Relaxed surfaces of Hf2MoC3 (P-3m1)

Miller indices refer to the conventional cell with roughly a = 3.2 Å, c = 7.9 Å. A slab's termination, or an adsorbate's site, needn't be the most stable one. Unless it was free, the lattice is the bulk crystal's, which may come from another functional.

A (10-12) slab (15 C, 10 Hf and 5 Mo atoms), relaxed in r2SCAN:
30
Lattice="3.2115 0 0 0 9.6109 0 0 0 24.1652" pbc="T T F"
C 0 3.207 7.5
C 0 9.497 7.527
Hf 1.606 1.563 7.558
Hf 1.606 4.856 7.617
C 0 6.485 7.556
Mo 1.606 7.966 7.805
Hf 0 0 9.846
C 1.606 1.604 9.771
Hf 0 3.255 9.84
C 1.606 4.871 9.828
C 1.606 7.962 9.777
Mo 0 6.378 9.859
Hf 1.606 7.925 12.036
Hf 1.606 1.638 12.13
C 0 3.256 12.107
Mo 1.606 4.782 12.083
C 0 6.307 12.059
C 0 9.587 12.083
Mo 0 3.186 14.306
C 1.606 4.693 14.338
Hf 0 6.308 14.326
Hf 0 9.563 14.319
C 1.606 1.601 14.389
C 1.606 7.96 14.395
Mo 1.606 1.597 16.36
Hf 1.606 4.707 16.548
C 0 0.066 16.638
C 0 3.078 16.609
Hf 1.606 8 16.607
C 0 6.356 16.665

A (10-12) slab with CHf2Mo beyond the crystal's formula (28 C, 20 Hf and 10 Mo atoms), relaxed in r2SCAN:
58
Lattice="6.4231 0 0 0 9.6109 0 0 0 24.1652" pbc="T T F"
C 0 3.242 7.525
C 3.212 3.251 7.459
C 0 6.469 7.504
C 3.212 9.392 7.496
Hf 1.616 1.556 7.581
Hf 4.807 1.556 7.581
Hf 1.551 4.798 7.622
Hf 4.872 4.798 7.622
C 0 9.506 7.551
Mo 1.47 8.047 7.79
Mo 4.953 8.047 7.79
C 1.613 1.602 9.771
C 4.811 1.602 9.771
Hf 3.212 3.243 9.835
C 1.611 4.861 9.82
C 4.812 4.861 9.82
C 1.598 7.946 9.751
C 4.825 7.946 9.751
Hf 3.212 9.566 9.823
Hf 0 0.005 9.873
Hf 0 3.241 9.867
Mo 0 6.351 9.881
Mo 3.212 6.309 9.996
C 3.212 6.327 12.026
Hf 1.618 1.617 12.111
Hf 4.805 1.617 12.111
C 0 3.237 12.139
C 3.212 3.248 12.113
Mo 1.606 4.782 12.083
Mo 4.817 4.782 12.083
C 0 6.315 12.052
Hf 1.593 7.946 12.054
Hf 4.83 7.946 12.054
C 0 9.588 12.093
C 3.212 9.586 12.072
Mo 0 3.254 14.169
Mo 3.212 3.213 14.284
C 1.6 4.702 14.345
C 4.823 4.702 14.345
Hf 0 6.321 14.33
Hf 3.212 6.322 14.299
Hf 0 9.608 14.342
Hf 3.212 9.558 14.293
C 1.613 1.617 14.414
C 4.81 1.617 14.414
C 1.599 7.962 14.394
C 4.824 7.962 14.394
Mo 1.742 1.516 16.376
Mo 4.681 1.516 16.376
Hf 1.66 4.766 16.543
Hf 4.763 4.766 16.543
C 3.212 0.057 16.614
C 3.212 6.321 16.64
Hf 1.596 8.008 16.585
Hf 4.827 8.008 16.585
C 0 0.171 16.669
C 3.212 3.094 16.661
C 0 6.313 16.706

A (10-12) slab with C2Hf2Mo2 beyond the crystal's formula (26 C, 18 Hf and 10 Mo atoms), relaxed in r2SCAN:
54
Lattice="3.2115 0 0 0 19.2218 0 0 0 24.1652" pbc="T T F"
C 0 9.421 7.424
Hf 1.606 10.867 7.422
C 0 3.103 7.537
C 0 6.382 7.519
Hf 1.606 4.776 7.635
C 0 18.967 7.62
Hf 1.606 1.548 7.663
Mo 1.606 7.811 7.753
Mo 1.606 17.702 7.913
C 1.606 11.204 9.569
C 1.606 7.909 9.714
C 1.606 4.835 9.841
Mo 0 6.329 9.834
Hf 0 9.578 9.757
Hf 0 12.943 9.753
C 1.606 14.529 9.754
C 1.606 1.59 9.863
Hf 0 3.212 9.892
C 1.606 17.529 9.891
Hf 0 19.169 9.96
Mo 0 15.925 10.112
C 0 6.303 12.018
Hf 1.606 7.927 11.972
C 0 9.601 11.976
Hf 1.606 11.23 11.976
C 0 12.853 11.993
C 0 3.261 12.148
Mo 1.606 4.782 12.083
Mo 1.606 14.393 12.083
Hf 1.606 1.636 12.194
C 0 15.932 12.172
Hf 1.606 17.555 12.19
C 0 19.185 12.189
Mo 0 12.86 14.053
Hf 0 9.616 14.206
Mo 0 3.234 14.331
C 1.606 4.729 14.325
Hf 0 6.352 14.273
C 1.606 7.973 14.302
C 1.606 11.256 14.274
C 1.606 14.256 14.412
Hf 0 15.843 14.412
Hf 0 19.207 14.408
C 1.606 1.655 14.452
C 1.606 17.582 14.596
Mo 1.606 11.083 16.252
Mo 1.606 1.752 16.412
Hf 1.606 4.787 16.53
Hf 1.606 8.015 16.502
C 0 9.818 16.545
C 0 3.182 16.646
C 0 6.461 16.628
C 0 0.143 16.742
Hf 1.606 17.918 16.743
